Relaxed structures from a DFT study of HCOO adsorbed on Ni(111)

They can include metastable forms and reference structures, such as a clean host or a free molecule. Learned potentials proposed many of the starting structures, and made any amorphous part.

A slab (CHNi64O2, net moment 39.9 μB), relaxed in rev-vdW-DF2 with the first 32 atoms held:
68
Lattice="9.8909 0 0 -4.9455 8.5658 0 0 0 22.5" pbc="T T F"
Ni 0 0 6
Ni 2.473 0 6
Ni 4.946 0 6
Ni 7.418 0 6
Ni -1.236 2.141 6
Ni 1.236 2.141 6
Ni 3.709 2.141 6
Ni 6.182 2.141 6
Ni -2.473 4.283 6
Ni 0 4.283 6
Ni 2.473 4.283 6
Ni 4.946 4.283 6
Ni -3.709 6.424 6
Ni -1.236 6.424 6
Ni 1.236 6.424 6
Ni 3.709 6.424 6
Ni 0 1.428 8.019
Ni 2.473 1.428 8.019
Ni 4.946 1.428 8.019
Ni 7.418 1.428 8.019
Ni -1.236 3.569 8.019
Ni 1.236 3.569 8.019
Ni 3.709 3.569 8.019
Ni 6.182 3.569 8.019
Ni -2.473 5.71 8.019
Ni 0 5.71 8.019
Ni 2.473 5.71 8.019
Ni 4.946 5.71 8.019
Ni -3.709 7.852 8.019
Ni -1.236 7.852 8.019
Ni 1.236 7.852 8.019
Ni 3.709 7.852 8.019
Ni 3.711 0.712 10.026
Ni 6.186 0.711 10.028
Ni 8.66 0.713 10.022
Ni 2.463 2.845 10.048
Ni 4.946 2.855 10.026
Ni 7.424 2.854 10.022
Ni 1.226 4.987 10.048
Ni 3.708 4.992 10.023
Ni 6.189 4.995 10.024
Ni -2.471 7.135 10.023
Ni 0.003 7.134 10.026
Ni 2.476 7.132 10.026
Ni 4.951 7.138 10.024
Ni 1.238 0.73 10.055
Ni 0.013 2.858 10.068
Ni -1.218 4.984 10.055
Ni 4.952 0 12.025
Ni 3.733 2.136 12.016
Ni 6.18 2.137 12.023
Ni 8.626 2.123 11.999
Ni 2.503 4.297 11.999
Ni 4.95 4.284 12.023
Ni 7.397 4.281 12.015
Ni -1.244 6.44 12.014
Ni 1.246 6.442 12.015
Ni 3.715 6.424 12.024
Ni 6.181 6.421 12.023
Ni -2.459 8.547 12.014
Ni 4.936 8.546 12.014
Ni 2.471 8.561 12.024
Ni -0.011 4.302 12.149
Ni 1.252 2.118 12.15
O 1.185 2.224 14.088
O 0.052 4.192 14.086
C 0.617 3.208 14.649
H 0.615 3.207 15.755

A slab (CHNi64O2, net moment 39.9 μB), relaxed in rev-vdW-DF2 with the first 32 atoms held:
68
Lattice="9.8909 0 0 -4.9455 8.5658 0 0 0 22.5" pbc="T T F"
Ni 0 0 6
Ni 2.473 0 6
Ni 4.946 0 6
Ni 7.418 0 6
Ni -1.236 2.141 6
Ni 1.236 2.141 6
Ni 3.709 2.141 6
Ni 6.182 2.141 6
Ni -2.473 4.283 6
Ni 0 4.283 6
Ni 2.473 4.283 6
Ni 4.946 4.283 6
Ni -3.709 6.424 6
Ni -1.236 6.424 6
Ni 1.236 6.424 6
Ni 3.709 6.424 6
Ni 0 1.428 8.019
Ni 2.473 1.428 8.019
Ni 4.946 1.428 8.019
Ni 7.418 1.428 8.019
Ni -1.236 3.569 8.019
Ni 1.236 3.569 8.019
Ni 3.709 3.569 8.019
Ni 6.182 3.569 8.019
Ni -2.473 5.71 8.019
Ni 0 5.71 8.019
Ni 2.473 5.71 8.019
Ni 4.946 5.71 8.019
Ni -3.709 7.852 8.019
Ni -1.236 7.852 8.019
Ni 1.236 7.852 8.019
Ni 3.709 7.852 8.019
Ni 1.241 0.727 10.047
Ni 3.712 0.713 10.026
Ni 6.187 0.713 10.026
Ni 8.658 0.727 10.047
Ni 4.949 2.855 10.023
Ni -1.232 4.992 10.022
Ni 1.24 4.992 10.022
Ni 3.712 4.991 10.024
Ni 6.187 4.991 10.024
Ni -2.472 7.137 10.026
Ni 0.004 7.136 10.028
Ni 2.479 7.137 10.026
Ni 4.949 7.141 10.023
Ni 0.004 2.842 10.069
Ni 2.459 2.845 10.055
Ni 7.439 2.845 10.055
Ni 3.732 2.138 12.014
Ni 6.165 2.139 12.014
Ni -2.481 4.301 12.016
Ni 0.002 4.315 12
Ni 2.485 4.299 12.015
Ni 4.947 4.285 12.023
Ni -1.234 6.427 12.023
Ni 1.24 6.427 12.025
Ni 3.712 6.418 12.024
Ni 6.184 6.419 12.023
Ni -2.456 8.546 12.015
Ni 2.462 8.547 12.014
Ni 4.949 8.531 11.998
Ni 0.003 8.559 12.025
Ni 8.633 2.14 12.149
Ni 1.265 2.138 12.15
O -1.13 2.12 14.086
O 1.14 2.121 14.088
C 0.004 2.116 14.649
H 0.003 2.107 15.755
